Relaxed structures from a DFT study of one Ni atom on free-standing monolayer 1H-MoS2 with two S vacancies, one in each face and as close as they can be, at 6% biaxial tension

They can include metastable forms and reference structures, such as a clean host or a free molecule. Learned potentials proposed many of the starting structures, and made any amorphous part.

A slab (Mo27NiS52), relaxed in r2SCAN+rVV10:
80
Lattice="15.1323 8.7367 0 -15.1323 8.7367 0 0 0 17" pbc="T T F"
S -5.08 2.938 7.012
S 5.077 2.932 6.998
S -1.738 3.02 6.972
S 1.714 2.985 6.979
S -6.736 5.833 6.997
S -0.004 5.831 7.011
S 6.729 5.83 6.991
S 10.076 5.818 7.009
S -3.392 5.882 6.993
S 3.38 5.866 6.988
S -11.691 8.73 6.979
S -8.363 8.733 6.988
S -5.048 8.743 6.993
S -1.685 8.731 6.998
S 1.683 8.725 6.997
S 5.047 8.731 6.993
S 8.361 8.736 6.992
S 11.685 8.739 6.998
S -3.387 11.611 6.992
S 0.003 11.607 7.012
S 3.397 11.596 6.993
S -6.719 11.651 6.991
S 6.718 11.65 6.998
S -1.722 14.488 6.998
S 1.745 14.459 6.972
S 5.047 14.556 7.012
Mo 1.923 1.111 8.452
Mo -1.951 1.188 8.499
Mo -6.75 3.899 8.502
Mo -0.01 3.893 8.506
Mo 3.4 3.944 8.486
Mo 6.742 3.894 8.492
Mo -3.408 3.972 8.501
Mo -8.397 6.802 8.5
Mo -5.064 6.82 8.502
Mo -1.697 6.811 8.503
Mo 1.691 6.802 8.5
Mo 5.054 6.804 8.498
Mo 8.388 6.798 8.499
Mo 11.748 6.784 8.502
Mo -10.018 9.71 8.486
Mo -6.713 9.713 8.498
Mo -3.373 9.693 8.502
Mo 0 9.68 8.502
Mo 3.374 9.68 8.502
Mo 6.707 9.707 8.502
Mo 10.009 9.709 8.501
Mo 1.735 12.537 8.501
Mo -5.052 12.603 8.499
Mo -1.721 12.551 8.501
Mo 5.048 12.599 8.503
Mo 0.052 15.191 8.499
Mo 3.366 15.52 8.506
Ni 15.093 8.715 8.787
S -5.081 2.937 9.994
S 5.072 2.93 9.984
S -1.742 3.015 10.028
S 1.735 2.951 9.998
S -10.085 5.822 9.993
S -6.738 5.835 10.007
S -0.001 5.83 9.993
S 6.728 5.825 10.002
S 10.073 5.817 9.991
S -3.394 5.879 10.012
S 3.382 5.852 10.004
S -8.374 8.741 10.004
S -5.052 8.745 10.009
S -1.686 8.732 10.007
S 1.684 8.722 10.007
S 5.047 8.727 10.009
S 8.362 8.734 10.009
S 11.685 8.748 10.002
S -11.71 8.765 9.998
S -3.389 11.612 10.009
S 0.002 11.606 9.994
S 3.394 11.596 10.012
S 6.718 11.649 10.007
S -6.725 11.652 10.002
S -1.714 14.484 10.002
S 1.739 14.458 10.028

A slab (Mo27NiS52, net moment 2 μB), relaxed in r2SCAN+rVV10:
80
Lattice="15.1323 8.7367 0 -15.1323 8.7367 0 0 0 17" pbc="T T F"
S -5.065 2.929 7.012
S 5.062 2.923 7.011
S -1.728 3.01 6.975
S 1.714 2.974 6.99
S -6.725 5.827 6.998
S -0.003 5.84 7.012
S 6.72 5.822 6.998
S 10.067 5.813 7.01
S -3.383 5.88 6.992
S 3.374 5.864 6.995
S -11.699 8.735 6.988
S -8.366 8.727 6.994
S -5.046 8.743 6.995
S -1.683 8.742 6.997
S 1.683 8.736 6.998
S 5.047 8.732 6.995
S 8.365 8.727 6.994
S 11.691 8.734 6.999
S -6.73 11.646 6.998
S -3.392 11.619 6.994
S 0.004 11.623 7.012
S 3.4 11.604 6.992
S 6.729 11.645 6.997
S -1.722 14.496 7
S 1.74 14.472 6.974
S 5.055 14.552 7.011
Mo -1.942 1.174 8.501
Mo -6.737 3.891 8.5
Mo -0.013 3.897 8.5
Mo 3.388 3.946 8.5
Mo 6.731 3.887 8.5
Mo -3.395 3.97 8.5
Mo -8.388 6.794 8.499
Mo -5.055 6.817 8.499
Mo -1.693 6.819 8.5
Mo 1.689 6.813 8.5
Mo 5.049 6.806 8.5
Mo 8.383 6.791 8.5
Mo 11.741 6.78 8.501
Ni 15.102 8.72 8.499
Mo -10.02 9.698 8.499
Mo -6.714 9.707 8.5
Mo -3.373 9.698 8.5
Mo 0.001 9.694 8.5
Mo 3.376 9.688 8.5
Mo 6.712 9.704 8.5
Mo 10.016 9.699 8.5
Mo -13.194 9.852 8.5
Mo 1.74 12.549 8.499
Mo -5.061 12.602 8.5
Mo -1.724 12.562 8.5
Mo 5.058 12.598 8.499
Mo 0.049 15.207 8.5
Mo 3.367 15.516 8.499
S -5.065 2.929 9.988
S 5.062 2.923 9.988
S -1.728 3.011 10.026
S 1.714 2.974 10.01
S -6.725 5.827 10.001
S -0.003 5.84 9.988
S 6.72 5.822 10.002
S 10.067 5.812 9.991
S -3.384 5.88 10.007
S 3.373 5.864 10.005
S -11.699 8.734 10.011
S -8.366 8.727 10.004
S -5.046 8.742 10.004
S -1.683 8.742 10.002
S 1.683 8.736 10.001
S 5.047 8.732 10.004
S 8.364 8.727 10.006
S 11.69 8.734 10.003
S -6.731 11.645 10.002
S -3.392 11.618 10.006
S 0.004 11.623 9.987
S 3.401 11.604 10.007
S 6.729 11.645 10.002
S -1.721 14.496 10.001
S 1.741 14.472 10.026
S 5.055 14.552 9.987
